Relaxed structures: KCa4AsO3

Biaxial strain was applied to KCa4AsO3 in the (10-10) plane. Positive strain is tensile. Indices refer to the conventional cell of the ordered crystal (P-6m2). The atoms and the rest of the lattice relaxed, so that the only stress is the imposed one.

KCa4AsO3 (P-6m2), -1% biaxial strain in the (10-10) plane, relaxed in PBE (VASP):
{"group": "Amm2", "cell": {"a": 4.576, "b": 7.35, "c": 12.955}, "sites": [["As", "2b", 0.5, 0, 0.0011], ["Ca", "2a", 0, 0, 0.1534], ["Ca", "2a", 0, 0, 0.6662], ["Ca", "4d", 0, 0.2305, 0.9229], ["K", "2b", 0.5, 0, 0.3311], ["O", "2a", 0, 0, 0.4928], ["O", "4d", 0, 0.2378, 0.2547]]}

KCa4AsO3 (P-6m2), -2% biaxial strain in the (10-10) plane, relaxed in PBE (VASP):
{"group": "Amm2", "cell": {"a": 4.53, "b": 7.276, "c": 13.05}, "sites": [["As", "2b", 0.5, 0, 0.0023], ["Ca", "2a", 0, 0, 0.1531], ["Ca", "2a", 0, 0, 0.6657], ["Ca", "4d", 0, 0.2302, 0.9228], ["K", "2b", 0.5, 0, 0.3291], ["O", "2a", 0, 0, 0.4935], ["O", "4d", 0, 0.2377, 0.2554]]}

KCa4AsO3 (P-6m2), -3% biaxial strain in the (10-10) plane, relaxed in PBE (VASP):
{"group": "Amm2", "cell": {"a": 4.484, "b": 7.201, "c": 13.145}, "sites": [["As", "2b", 0.5, 0, 0.0036], ["Ca", "2a", 0, 0, 0.1527], ["Ca", "2a", 0, 0, 0.6652], ["Ca", "4d", 0, 0.23, 0.9226], ["K", "2b", 0.5, 0, 0.3271], ["O", "2a", 0, 0, 0.4943], ["O", "4d", 0, 0.2377, 0.256]]}

KCa4AsO3 (P-6m2), -3% biaxial strain in the (10-10) plane, other dimensions held, relaxed in PBE (VASP):
{"group": "Amm2", "cell": {"a": 4.484, "b": 7.201, "c": 12.859}, "sites": [["As", "2b", 0.5, 0, 0.0023], ["Ca", "2a", 0, 0, 0.1524], ["Ca", "2a", 0, 0, 0.6655], ["Ca", "4d", 0, 0.2286, 0.9231], ["K", "2b", 0.5, 0, 0.3303], ["O", "2a", 0, 0, 0.4929], ["O", "4d", 0, 0.2378, 0.2553]]}
